Relaxed point defects in LiNbO2 (P63/mmc)

Each is one defect in a periodic cell, named by the atoms that it adds and removes. Nearby atoms may have rearranged, and its site needn't be the most stable one. Unless it was free, the lattice is the bulk crystal's, which may come from another functional.

Nb in place of one Li atom (Li23Nb25O48, charge -3, atomic moments summing to 1 μB), loosely relaxed in r2SCAN:
96
Lattice="8.7097 5.0286 0 0 10.0571 0 0 0 10.4366" pbc="T T T"
Li 1.5 2.625 0.002
Li 5.653 5.042 0.015
Li 1.528 7.405 0.004
Li 7.215 7.652 0.003
Li 3.057 10.074 0.014
Li 8.709 10.081 0
Li 7.179 12.433 0.002
O 7.016 4.205 1.132
O 1.699 9.231 1.126
O 8.705 6.781 1.202
O 1.452 4.208 1.261
O 4.306 4.181 1.26
O 0 6.711 1.256
O 2.921 6.681 1.259
O 5.777 6.721 1.252
O 4.404 9.207 1.26
O 7.256 9.235 1.256
O 2.932 11.749 1.25
O 5.789 11.708 1.26
Nb 0.005 8.543 2.423
Nb 2.892 3.35 2.622
Nb 1.439 5.894 2.636
Nb 4.345 5.857 2.622
Nb 7.235 5.881 2.583
Nb 2.911 8.365 2.609
Nb 5.814 8.381 2.621
Nb 8.705 8.406 2.612
Nb 1.471 10.905 2.58
Nb 4.358 10.886 2.623
Nb 7.266 10.919 2.634
Nb 5.798 13.394 2.61
O 7.274 4.203 3.933
O 1.442 9.229 3.935
O 0 1.679 3.955
O 1.458 4.179 3.977
O 4.35 4.179 3.969
O 0 6.646 4.021
O 2.914 6.694 3.979
O 5.796 6.697 3.977
O 4.362 9.209 3.968
O 7.253 9.209 3.979
O 2.912 11.722 3.978
O 5.796 11.726 3.977
Li 1.453 2.49 5.204
Li 2.908 5.03 5.21
Li 0.002 5.051 5.201
Li 4.347 7.535 5.218
Li 7.259 7.525 5.205
Li 1.434 7.571 5.218
Li 0.002 10.029 5.241
Li 5.802 10.057 5.211
Li 4.365 12.559 5.215
Li 7.279 12.598 5.213
Li 5.839 4.972 5.256
Li 2.869 9.998 5.26
O 0.001 3.363 6.442
O 1.452 5.865 6.449
O 2.985 8.329 6.42
O 4.335 10.882 6.449
O 5.735 13.363 6.42
O 2.901 3.341 6.46
O 4.374 5.854 6.457
O 7.259 5.859 6.524
O 5.812 8.371 6.452
O 1.444 10.876 6.524
O 7.258 10.89 6.451
O 8.704 13.478 6.607
Nb 0 1.729 7.826
Nb 1.461 4.199 7.797
Nb 4.375 4.188 7.8
Nb -0.001 6.678 7.819
Nb 2.901 6.708 7.8
Nb 5.794 6.714 7.82
Nb 4.337 9.217 7.8
Nb 7.248 9.225 7.797
Nb 2.916 11.733 7.817
Nb 5.802 11.734 7.799
Nb 7.315 4.244 8.02
Nb 1.379 9.267 8.035
O 2.927 3.372 9.149
O 5.785 3.345 9.192
O -0.001 3.398 9.162
O 1.478 5.817 9.161
O 4.346 5.872 9.167
O 7.199 6.053 9.242
O 2.923 8.37 9.192
O 5.786 8.397 9.159
O 7.23 10.845 9.159
O 4.361 10.896 9.171
O 1.514 1.042 9.254
O 8.705 13.061 9.352
Li 4.356 2.522 10.434
Li 2.9 5.023 10.431
Li 4.352 7.553 10.432
Nb 0.006 9.948 10.355
Li 5.81 10.046 10.431

Nb in place of one Li atom (Li23Nb25O48, charge -5, atomic moments summing to 1 μB), loosely relaxed in r2SCAN:
96
Lattice="8.7097 5.0286 0 0 10.0571 0 0 0 10.4366" pbc="T T T"
Li 4.348 2.526 0.01
Li 1.503 2.624 0.01
Li 2.909 5.021 0.006
Li 5.681 5.045 0.019
Li 1.525 7.398 0.014
Li 4.338 7.554 -0.001
Li 7.204 7.64 0.015
Li 5.815 10.043 0.005
Li 3.063 10.079 0.005
Li 8.703 10.076 0.016
Li 7.185 12.444 0.02
O 1.767 9.09 1.016
O 4.3 4.187 1.25
O 7.046 4.229 1.157
O 0.007 6.7 1.248
O 8.607 6.813 1.184
O 7.24 9.249 1.248
O 2.912 11.728 1.22
O 1.44 4.217 1.253
O 2.931 6.655 1.259
O 5.76 6.727 1.255
O 4.416 9.206 1.254
O 5.781 11.711 1.254
Nb 0.053 8.566 2.417
Nb 1.388 10.806 2.498
Nb 2.858 3.33 2.621
Nb 1.435 5.891 2.64
Nb 4.337 5.851 2.633
Nb 7.202 5.89 2.62
Nb 2.919 8.36 2.607
Nb 5.808 8.391 2.63
Nb 8.699 8.418 2.622
Nb 4.337 10.882 2.624
Nb 7.257 10.934 2.636
Nb 5.772 13.386 2.621
O 1.452 4.191 3.994
O 4.331 4.177 3.992
O 7.241 4.186 3.966
O -0.001 6.648 4.027
O 2.907 6.692 3.991
O 5.776 6.713 4.009
O 8.703 6.72 3.973
O 1.447 9.226 3.961
O 4.362 9.214 3.984
O 7.245 9.223 4
O 2.911 11.715 3.986
O 5.786 11.72 3.991
Li 1.458 2.454 5.164
Li 2.904 5.021 5.208
Li 5.843 4.979 5.246
Li 0.004 5.054 5.201
Li 4.342 7.541 5.221
Li 7.273 7.531 5.21
Li 1.437 7.587 5.21
Li 0.007 10.04 5.208
Li 2.854 10.021 5.232
Li 5.805 10.062 5.21
Li 4.351 12.555 5.209
Li 7.304 12.61 5.179
O 0.004 3.374 6.437
O 1.451 5.861 6.448
O 4.367 5.862 6.447
O 2.986 8.332 6.406
O 4.359 10.892 6.447
O 2.917 3.355 6.454
O 7.261 5.868 6.497
O 0 8.415 6.536
O 5.813 8.378 6.452
O 1.455 10.884 6.502
O 7.26 10.887 6.452
O 5.801 13.39 6.455
Nb 0.016 1.737 7.823
Nb 1.466 4.2 7.801
Nb 4.388 4.208 7.813
Nb 0.001 6.682 7.825
Nb 2.899 6.714 7.794
Nb 5.797 6.712 7.819
Nb 4.331 9.222 7.796
Nb 7.25 9.224 7.804
Nb 2.933 11.744 7.817
Nb 5.815 11.734 7.81
Nb 1.335 9.259 8.029
Nb 7.346 14.276 7.969
O 0.001 3.405 9.174
O 2.934 3.391 9.171
O 1.479 5.822 9.168
O 4.349 5.886 9.18
O 7.222 6.029 9.24
O 2.924 8.363 9.172
O 5.784 8.397 9.169
O 7.235 10.84 9.174
O 4.377 10.893 9.176
O 5.806 13.401 9.207
O 1.533 1.05 9.27
O 8.677 13.076 9.373
Nb 0.057 9.962 10.413

Nb in place of one O atom (Li24Nb25O47, charge +1), loosely relaxed in r2SCAN:
96
Lattice="8.7097 5.0286 0 0 10.0571 0 0 0 10.4366" pbc="T T T"
Li 5.806 5.031 0.034
Li 3 5.172 0.019
Li 1.51 7.41 0.012
Li 4.218 7.565 0.019
Li 2.911 10.062 0.03
Li 8.705 10.056 0.034
Li 5.719 10.169 0.021
Li 7.179 12.42 0.016
Li 4.486 12.585 0.012
Li 2.094 2.959 0.114
Li 6.645 7.906 0.134
Li 8.666 14.289 0.116
Nb 0.075 1.62 0.444
O 2.922 1.707 1.257
O 4.339 4.198 1.278
O 1.482 4.254 1.268
O 2.892 6.719 1.274
O 5.734 6.729 1.265
O 1.438 9.192 1.26
O 4.342 9.23 1.278
O 7.203 9.278 1.264
O 5.792 11.741 1.274
O 8.698 11.75 1.28
O 7.226 14.197 1.267
Nb 2.903 3.376 2.647
Nb 5.792 3.356 2.634
Nb 1.445 5.883 2.635
Nb 4.336 5.88 2.633
Nb 7.233 5.872 2.603
Nb 2.887 8.388 2.632
Nb 5.777 8.403 2.641
Nb 8.695 8.404 2.599
Nb 1.457 10.896 2.636
Nb 4.345 10.91 2.631
Nb 7.239 10.907 2.633
Nb 8.694 13.404 2.649
O 8.694 6.718 3.941
O 2.919 1.719 3.98
O 1.473 4.2 3.976
O 4.357 4.207 3.975
O 2.894 6.716 3.979
O 5.78 6.744 3.973
O 1.425 9.19 3.982
O 4.333 9.236 3.973
O 7.216 9.227 3.972
O 5.795 11.741 3.979
O 8.699 11.728 3.975
O 7.263 14.228 3.978
Li 1.452 2.523 5.201
Li 4.348 2.513 5.211
Li 2.891 5.026 5.21
Li 5.817 5.041 5.196
Li 8.701 5.024 5.203
Li 4.363 7.538 5.211
Li 7.252 7.547 5.198
Li 1.449 7.552 5.21
Li 8.705 10.041 5.196
Li 2.897 10.062 5.201
Li 5.815 10.053 5.211
Li 7.255 12.584 5.209
O 0.005 3.344 6.506
O 2.912 3.348 6.489
O 1.46 5.844 6.486
O 4.376 5.869 6.486
O 7.264 5.86 6.505
O 0.005 8.369 6.488
O 2.902 8.377 6.484
O 5.815 8.373 6.496
O 1.46 10.887 6.495
O 4.354 10.893 6.485
O 7.263 10.869 6.487
O 5.826 13.408 6.485
Nb 0.013 1.664 7.819
Nb 1.467 4.18 7.833
Nb 4.384 4.196 7.806
Nb 0.007 6.671 7.805
Nb 2.915 6.695 7.812
Nb 5.814 6.702 7.839
Nb 1.458 9.205 7.825
Nb 4.349 9.219 7.812
Nb 7.261 9.208 7.84
Nb 2.915 11.729 7.826
Nb 5.818 11.723 7.812
Nb 7.272 14.233 7.831
O 2.984 3.382 9.127
O 0.01 8.289 9.124
O 5.752 8.408 9.145
O 0.019 3.303 9.249
O 1.469 5.854 9.16
O 4.363 5.869 9.164
O 7.302 5.866 9.242
O 2.9 8.367 9.16
O 1.454 10.887 9.212
O 4.361 10.899 9.161
O 7.257 10.882 9.164
O 5.823 13.395 9.16

Nb in place of one O atom (Li24Nb25O47, charge +3, atomic moments summing to 1.8 μB), loosely relaxed in r2SCAN:
96
Lattice="8.7097 5.0286 0 0 10.0571 0 0 0 10.4366" pbc="T T T"
Li 5.765 5.038 0.049
Li 3.059 5.313 0.01
Li 4.312 7.591 0.009
Li 5.747 10.072 0.008
Li 8.682 10.084 0.048
Li 7.097 12.297 0.011
Li 8.332 14.246 0.043
Li 2.013 3.259 0.056
Li 6.872 7.764 0.13
Nb 0.472 1.408 0.262
O 2.651 1.748 1.223
O 1.264 9.403 1.222
O 4.245 4.229 1.273
O 7.117 4.211 1.326
O 1.362 4.301 1.329
O 5.719 6.746 1.282
O 2.827 6.769 1.264
O 4.277 9.263 1.255
O 7.179 9.274 1.281
O 5.714 11.767 1.263
O 8.621 11.807 1.275
Nb 2.805 3.409 2.647
Nb 5.703 3.388 2.632
Nb 1.369 5.938 2.633
Nb 4.271 5.914 2.622
Nb 7.175 5.913 2.64
Nb 2.82 8.442 2.595
Nb 5.724 8.43 2.621
Nb 8.625 8.434 2.643
Nb 4.261 10.936 2.595
Nb 7.175 10.941 2.621
Nb 8.612 13.467 2.644
Nb 1.364 0.889 2.758
O 2.832 6.767 3.944
O 4.273 9.266 3.929
O 5.719 11.764 3.943
O 2.868 1.738 3.987
O 4.275 4.238 3.957
O 7.169 4.221 3.978
O 1.381 4.253 3.981
O 5.721 6.76 3.957
O 8.606 6.765 4.012
O 1.381 9.22 3.986
O 7.167 9.266 3.96
O 8.628 11.78 3.955
Li 1.45 2.55 5.223
Li 4.349 2.515 5.192
Li 2.887 5.022 5.207
Li 5.801 5.042 5.211
Li 8.678 5.013 5.221
Li 1.448 7.548 5.192
Li 4.347 7.53 5.204
Li 7.235 7.556 5.219
Li 2.92 10.048 5.195
Li 5.813 10.069 5.204
Li 8.695 10.055 5.214
Li 7.255 12.589 5.205
O 1.528 10.851 6.439
O 0.063 3.318 6.51
O 2.981 3.332 6.467
O 1.52 5.81 6.489
O 4.448 5.84 6.498
O 7.318 5.829 6.508
O 0.056 8.322 6.467
O 2.985 8.323 6.462
O 5.892 8.33 6.511
O 7.327 10.828 6.499
O 4.445 10.852 6.461
O 5.889 13.378 6.489
Nb 0.091 1.621 7.775
Nb 1.538 4.145 7.819
Nb 4.449 4.165 7.801
Nb 0.071 6.635 7.801
Nb 2.982 6.656 7.805
Nb 1.534 9.154 7.759
Nb 4.427 9.178 7.799
Nb 3.001 11.693 7.759
Nb 5.885 11.687 7.805
Nb 7.34 14.197 7.818
Nb 5.89 6.668 7.855
Nb 7.329 9.165 7.855
O 3.046 3.314 9.09
O 0.102 8.275 9.091
O 2.961 8.342 9.128
O 1.607 10.804 9.055
O 4.417 10.864 9.128
O 1.537 5.813 9.155
O 4.431 5.838 9.164
O 5.834 8.364 9.169
O 7.32 10.844 9.164
O 5.895 13.362 9.153
O 0.138 3.207 9.265
O 7.453 5.818 9.266
Li 1.472 7.462 10.393
Li 3.013 9.992 10.366
Li 4.444 12.59 10.389

Nb in place of one O atom (Li24Nb25O47, charge -1), loosely relaxed in r2SCAN:
96
Lattice="8.7097 5.0286 0 0 10.0571 0 0 0 10.4366" pbc="T T T"
Li 4.4 2.55 0.031
Li 0.023 4.996 0.045
Li 2.957 5.048 0.031
Li 1.587 7.336 0.04
Li 2.887 10.093 0.046
Li 5.695 10.276 0.039
Li 1.793 2.709 0.128
Li 6.716 8.175 0.095
Li 0.277 9.272 0.094
Nb 8.28 6.458 0.435
O 1.529 4.272 1.236
O 7.372 4.296 1.23
O 5.953 6.749 1.229
O 3.012 11.759 1.238
O 4.414 4.224 1.251
O 2.975 6.718 1.254
O 0.052 6.756 1.263
O 1.581 9.141 1.28
O 4.424 9.235 1.261
O 7.254 9.372 1.28
O 5.852 11.787 1.254
Nb 1.47 0.868 2.544
Nb 0.035 3.356 2.546
Nb 2.946 3.377 2.613
Nb 5.856 3.39 2.62
Nb 1.504 5.892 2.622
Nb 4.413 5.888 2.621
Nb 2.973 8.391 2.636
Nb 4.402 10.924 2.622
Nb 7.302 10.951 2.636
Nb 0.063 8.408 2.657
Nb 5.862 8.42 2.657
Nb 7.288 5.883 2.757
O 0.072 1.718 3.966
O 2.967 1.725 3.958
O 1.526 4.219 3.96
O 4.4 4.214 3.971
O 0.053 6.711 3.986
O 2.954 6.714 3.977
O 5.781 6.774 4.036
O 1.506 9.212 3.985
O 4.39 9.259 3.985
O 7.28 9.267 3.986
O 5.84 11.769 3.976
O 7.307 14.188 4.035
Li 1.472 2.526 5.143
Li 4.357 2.52 5.183
Li 0.027 4.996 5.153
Li 2.91 5.027 5.183
Li 5.816 5.033 5.18
Li 1.462 7.547 5.189
Li 4.358 7.553 5.189
Li 7.269 7.585 5.183
Li 0.043 10.045 5.183
Li 2.889 10.098 5.153
Li 5.816 10.062 5.19
Li 7.268 12.567 5.189
O 7.22 5.845 6.45
O 1.417 0.822 6.494
O 2.862 3.329 6.49
O 1.417 5.825 6.482
O 4.304 5.843 6.464
O 2.855 8.365 6.478
O 5.759 8.379 6.469
O 8.678 8.36 6.494
O 4.3 10.887 6.48
O 7.221 10.863 6.477
O 5.76 13.378 6.464
O 8.685 13.37 6.469
Nb 2.857 1.663 7.838
Nb 1.418 4.158 7.838
Nb 4.32 4.171 7.807
Nb 2.863 6.678 7.808
Nb 5.75 6.687 7.777
Nb 8.659 6.673 7.802
Nb 1.405 9.191 7.817
Nb 4.294 9.213 7.801
Nb 7.21 9.195 7.817
Nb 5.764 11.708 7.807
Nb 8.673 11.683 7.801
Nb 7.217 14.208 7.776
O 7.155 5.806 9.072
O 4.326 5.856 9.149
O 5.7 8.377 9.11
O 8.652 13.321 9.11
O 5.782 13.389 9.147
O 1.348 0.806 9.226
O 2.901 3.353 9.172
O 1.422 5.84 9.166
O 8.625 8.311 9.221
O 2.856 8.353 9.158
O 4.315 10.885 9.166
O 7.21 10.869 9.158
Li 5.755 4.999 10.431
Li 4.271 7.566 10.431
Li 7.234 12.487 10.43

Nb in place of one O atom (Li24Nb25O47, charge -3), loosely relaxed in r2SCAN:
96
Lattice="8.7097 5.0286 0 0 10.0571 0 0 0 10.4366" pbc="T T T"
Li 0.011 4.984 0.027
Li 5.835 5.034 0.032
Li 2.967 5.107 0.017
Li 1.524 7.411 0.023
Li 4.212 7.543 0.016
Li 2.863 10.085 0.012
Li 5.724 10.205 0.019
Li 7.214 12.473 0.016
Li 4.476 12.584 0.021
Li 2.03 2.793 0.163
Li 6.582 7.997 0.198
Li 0.092 9.345 0.171
Nb 8.574 6.694 0.327
O 1.536 4.279 1.246
O 5.709 6.72 1.248
O 1.53 9.08 1.249
O 3.044 11.749 1.242
O 4.37 4.191 1.269
O 0.013 6.708 1.271
O 2.921 6.696 1.27
O 4.379 9.212 1.271
O 7.184 9.349 1.26
O 5.818 11.74 1.272
O 7.233 14.144 1.25
Nb 1.433 0.859 2.455
Nb 0.019 3.356 2.519
Nb 2.928 3.358 2.645
Nb 7.248 5.843 2.573
Nb 1.465 5.873 2.641
Nb 4.36 5.866 2.641
Nb 0.01 8.366 2.649
Nb 2.921 8.375 2.641
Nb 4.366 10.898 2.641
Nb 7.267 10.912 2.645
Nb 5.809 13.398 2.643
Nb 5.808 8.38 2.654
O 0.016 1.674 3.852
O 2.935 1.697 3.976
O 1.5 4.204 3.987
O 4.379 4.2 4.001
O 0.01 6.688 4.002
O 2.917 6.706 4.003
O 5.793 6.735 3.993
O 1.452 9.192 3.969
O 4.354 9.227 3.995
O 7.236 9.218 3.978
O 5.814 11.729 4.005
O 7.278 14.199 3.996
Li 0.019 0.015 5.148
Li 1.447 2.497 5.14
Li 2.856 10.089 5.149
Li 4.338 2.507 5.206
Li 0.011 4.982 5.162
Li 2.902 5.016 5.203
Li 5.843 5.042 5.172
Li 4.368 7.547 5.206
Li 7.277 7.538 5.158
Li 1.452 7.562 5.205
Li 5.813 10.045 5.205
Li 7.269 12.577 5.207
O 2.91 3.362 6.45
O 7.258 5.868 6.45
O 1.428 0.85 6.454
O 1.451 5.86 6.465
O 4.362 5.872 6.465
O 2.885 8.392 6.459
O 5.789 8.388 6.466
O 8.707 8.37 6.453
O 4.337 10.9 6.457
O 7.258 10.878 6.463
O 5.808 13.409 6.464
O 8.706 13.396 6.455
Nb 2.884 1.688 7.807
Nb 1.454 4.179 7.802
Nb 4.356 4.194 7.8
Nb 2.904 6.714 7.804
Nb 5.811 6.705 7.809
Nb 8.687 6.709 7.838
Nb 1.436 9.233 7.811
Nb 4.33 9.233 7.801
Nb 7.262 9.205 7.812
Nb 5.801 11.721 7.803
Nb 8.707 11.718 7.8
Nb 7.26 14.242 7.801
O 2.939 3.387 9.149
O 5.75 8.408 9.14
O 8.697 13.351 9.143
O 0.026 3.388 9.225
O 7.19 5.803 9.211
O 1.455 5.868 9.16
O 4.347 5.876 9.162
O 2.888 8.384 9.173
O 4.343 10.905 9.173
O 7.247 10.887 9.166
O 5.8 13.397 9.159
O 1.436 0.871 9.256

Nb in place of one O atom (Li24Nb25O47, charge +2, atomic moments summing to 2.7 μB), loosely relaxed in r2SCAN:
96
Lattice="8.7097 5.0286 0 0 10.0571 0 0 0 10.4366" pbc="T T T"
Li 1.995 3.262 0.042
Li 5.77 5.043 0.044
Li 3.056 5.31 0.008
Li 4.317 7.591 0.009
Li 5.749 10.067 0.008
Li 8.681 10.076 0.043
Li 7.099 12.302 0.01
Li 8.322 14.26 0.031
Li 6.898 7.749 0.13
Nb 0.492 1.397 0.287
O 2.654 1.74 1.22
O 1.271 9.403 1.219
O 4.249 4.227 1.268
O 7.117 4.206 1.322
O 1.366 4.302 1.324
O 5.715 6.745 1.278
O 2.827 6.769 1.26
O 4.277 9.262 1.252
O 7.177 9.276 1.277
O 5.714 11.765 1.26
O 8.624 11.803 1.269
Nb 2.808 3.407 2.644
Nb 5.702 3.385 2.631
Nb 1.37 5.938 2.632
Nb 4.27 5.913 2.621
Nb 7.177 5.917 2.637
Nb 2.82 8.439 2.598
Nb 5.724 8.429 2.62
Nb 8.623 8.427 2.639
Nb 4.263 10.936 2.598
Nb 7.175 10.941 2.621
Nb 8.614 13.463 2.642
Nb 1.363 0.888 2.764
O 2.834 6.764 3.948
O 4.274 9.265 3.938
O 5.721 11.763 3.947
O 2.873 1.741 3.994
O 4.277 4.238 3.96
O 7.171 4.22 3.979
O 1.381 4.25 3.981
O 5.721 6.759 3.96
O 8.608 6.763 4.018
O 1.379 9.212 3.994
O 7.167 9.265 3.961
O 8.628 11.777 3.959
Li 4.349 2.516 5.194
Li 1.449 2.552 5.225
Li 2.888 5.026 5.208
Li 5.801 5.047 5.211
Li 8.675 5.011 5.224
Li 1.446 7.547 5.194
Li 4.348 7.533 5.207
Li 7.235 7.556 5.222
Li 2.922 10.045 5.203
Li 5.811 10.067 5.207
Li 8.691 10.053 5.213
Li 7.253 12.586 5.208
O 1.526 10.852 6.434
O 0.058 3.321 6.502
O 2.981 3.336 6.46
O 1.518 5.811 6.481
O 4.445 5.844 6.491
O 7.314 5.833 6.501
O 0.053 8.323 6.46
O 2.985 8.325 6.457
O 5.89 8.333 6.506
O 7.324 10.829 6.491
O 4.444 10.853 6.456
O 5.888 13.381 6.48
Nb 0.091 1.623 7.776
Nb 1.537 4.143 7.817
Nb 4.451 4.165 7.8
Nb 0.072 6.635 7.801
Nb 2.979 6.658 7.806
Nb 1.531 9.152 7.758
Nb 4.427 9.179 7.801
Nb 3.003 11.698 7.757
Nb 5.884 11.691 7.806
Nb 7.343 14.2 7.816
Nb 5.889 6.671 7.856
Nb 7.328 9.166 7.856
O 3.046 3.318 9.095
O 0.1 8.275 9.097
O 2.958 8.345 9.135
O 1.602 10.809 9.053
O 4.414 10.867 9.135
O 1.534 5.812 9.161
O 4.429 5.84 9.171
O 5.834 8.365 9.178
O 7.318 10.845 9.171
O 5.895 13.367 9.16
O 0.143 3.21 9.27
O 7.454 5.814 9.272
Li 1.47 7.462 10.392
Li 3.011 9.995 10.363
Li 4.444 12.593 10.388

Nb in place of one O atom (Li24Nb25O47, charge -2, atomic moments summing to 2.6 μB), loosely relaxed in r2SCAN:
96
Lattice="8.7097 5.0286 0 0 10.0571 0 0 0 10.4366" pbc="T T T"
Li 0.004 4.981 0.042
Li 5.847 5.049 0.043
Li 2.975 5.125 0.041
Li 1.512 7.416 0.043
Li 4.215 7.547 0.036
Li 2.863 10.081 0.039
Li 5.728 10.183 0.037
Li 7.207 12.461 0.04
Li 4.486 12.586 0.043
Li 2.074 2.858 0.185
Li 6.608 7.926 0.19
Li 0.021 9.336 0.184
Nb 8.689 6.711 0.363
O 4.354 4.185 1.271
O 1.521 4.286 1.253
O 0.006 6.712 1.27
O 2.909 6.705 1.268
O 5.695 6.711 1.257
O 1.51 9.114 1.254
O 4.369 9.213 1.267
O 7.2 9.316 1.257
O 3.025 11.739 1.253
O 5.811 11.731 1.268
O 7.212 14.143 1.254
Nb 1.447 0.843 2.551
Nb 0.004 3.345 2.559
Nb 1.462 5.877 2.64
Nb 4.347 5.863 2.641
Nb 7.267 5.869 2.561
Nb 2.915 8.374 2.641
Nb 4.369 10.891 2.641
Nb 7.26 10.905 2.642
Nb 5.805 13.398 2.64
Nb 2.913 3.354 2.652
Nb 0.005 8.374 2.653
Nb 5.805 8.384 2.657
O 0.006 1.675 3.907
O 2.939 1.701 3.993
O 1.497 4.205 3.995
O 4.373 4.196 4.001
O 0.006 6.689 4.002
O 2.908 6.705 4.003
O 5.776 6.731 4
O 1.45 9.179 3.993
O 4.345 9.227 4.003
O 7.223 9.235 4
O 5.811 11.732 4.003
O 7.27 14.203 3.997
Li 1.454 2.512 5.133
Li 0.003 4.986 5.146
Li 5.844 5.047 5.147
Li 7.258 7.545 5.135
Li 0.005 10.057 5.134
Li 2.867 10.079 5.143
Li 4.353 2.517 5.189
Li 2.908 5.023 5.188
Li 1.449 7.544 5.189
Li 4.36 7.545 5.189
Li 5.808 10.052 5.189
Li 7.266 12.572 5.189
O 1.449 0.839 6.46
O 2.911 3.36 6.47
O 5.808 3.353 6.471
O 1.45 5.861 6.47
O 4.354 5.871 6.47
O 7.253 5.866 6.459
O 2.892 8.38 6.47
O 5.79 8.388 6.469
O 8.707 8.383 6.461
O 4.348 10.903 6.469
O 7.252 10.891 6.471
O 8.705 13.396 6.47
Nb 2.904 1.681 7.803
Nb 1.456 4.193 7.803
Nb 4.365 4.199 7.804
Nb 2.9 6.702 7.806
Nb 5.801 6.707 7.801
Nb 8.705 6.703 7.788
Nb 1.444 9.215 7.802
Nb 4.339 9.228 7.801
Nb 7.249 9.22 7.801
Nb 5.803 11.733 7.806
Nb 8.708 11.717 7.803
Nb 7.257 14.244 7.802
O 2.941 3.378 9.133
O 7.232 5.856 9.135
O 5.759 8.404 9.126
O 8.705 8.405 9.135
O 1.464 10.886 9.143
O 8.703 13.361 9.131
O 1.453 5.864 9.155
O 4.351 5.876 9.154
O 2.892 8.377 9.153
O 4.351 10.903 9.154
O 7.246 10.891 9.154
O 5.809 13.406 9.154

O in place of one Li atom (Li23Nb24O49, charge -1), loosely relaxed in r2SCAN:
96
Lattice="8.7097 5.0286 0 0 10.0571 0 0 0 10.4366" pbc="T T T"
Li 5.923 5.025 0
Li 4.321 7.535 0.012
Li 8.691 10.048 0.001
Li 5.787 10.065 0.01
Li 4.392 12.545 0.002
O 0.6 1.206 0.754
O 8.144 6.99 1.177
O 1.428 4.168 1.26
O 4.336 4.167 1.281
O 7.197 4.159 1.316
O 2.895 6.669 1.29
O 5.711 6.666 1.302
O 1.544 9.097 1.321
O 4.355 9.188 1.298
O 7.216 9.276 1.3
O 2.995 11.695 1.28
O 5.798 11.719 1.292
O 8.696 11.722 1.267
Nb 2.885 3.321 2.607
Nb 1.434 5.846 2.617
Nb 4.326 5.837 2.638
Nb 7.191 5.838 2.624
Nb 5.781 8.358 2.634
Nb 8.671 8.407 2.622
Nb 1.489 10.828 2.576
Nb 4.357 10.874 2.639
Nb 7.243 10.898 2.632
Nb 5.784 13.386 2.635
Nb 8.702 13.401 2.602
Nb 2.905 8.331 2.655
O 8.707 6.675 3.905
O 1.438 4.169 3.958
O 4.328 4.159 3.974
O 2.883 6.661 3.984
O 5.785 6.684 3.988
O 1.437 9.179 3.969
O 4.351 9.196 3.987
O 7.238 9.209 3.983
O 2.898 11.72 3.962
O 5.799 11.72 3.982
O 8.703 11.725 3.964
O 7.244 14.224 3.966
Li 1.441 2.474 5.183
Li 0.001 5.014 5.22
Li 2.892 4.994 5.216
Li 5.806 5.003 5.232
Li 1.442 7.515 5.213
Li 4.351 7.522 5.228
Li 7.257 7.524 5.219
Li 0.009 10.045 5.189
Li 2.892 10.039 5.203
Li 5.806 10.043 5.224
Li 4.359 12.563 5.213
Li 7.268 12.572 5.22
O 1.46 10.877 6.438
O 0.006 3.326 6.462
O 2.923 3.35 6.459
O 1.458 5.843 6.464
O 4.355 5.849 6.463
O 7.267 5.851 6.465
O 0.003 8.359 6.467
O 2.909 8.359 6.461
O 5.81 8.37 6.46
O 4.385 10.883 6.451
O 7.269 10.877 6.461
O 5.825 13.4 6.477
Nb 0.022 1.644 7.813
Nb 1.459 4.17 7.806
Nb 4.374 4.184 7.817
Nb 0.008 6.682 7.807
Nb 2.909 6.689 7.813
Nb 5.802 6.691 7.794
Nb 1.459 9.202 7.797
Nb 4.361 9.208 7.805
Nb 7.268 9.206 7.804
Nb 2.933 11.715 7.77
Nb 5.832 11.716 7.814
Nb 7.28 14.238 7.825
O 1.548 10.878 9.035
O 0.008 3.336 9.146
O 2.923 3.334 9.144
O 7.225 5.879 9.109
O 0.017 8.33 9.12
O 4.369 10.885 9.144
O 1.459 5.843 9.157
O 4.359 5.859 9.16
O 2.907 8.37 9.153
O 5.796 8.375 9.152
O 7.268 10.871 9.16
O 5.824 13.396 9.166
Li 7.141 7.551 10.224
Li 1.56 2.581 10.352
Li 2.932 5.051 10.435
Li 1.397 7.612 10.428
Li 2.765 10.05 10.412
Li 7.326 12.663 10.435
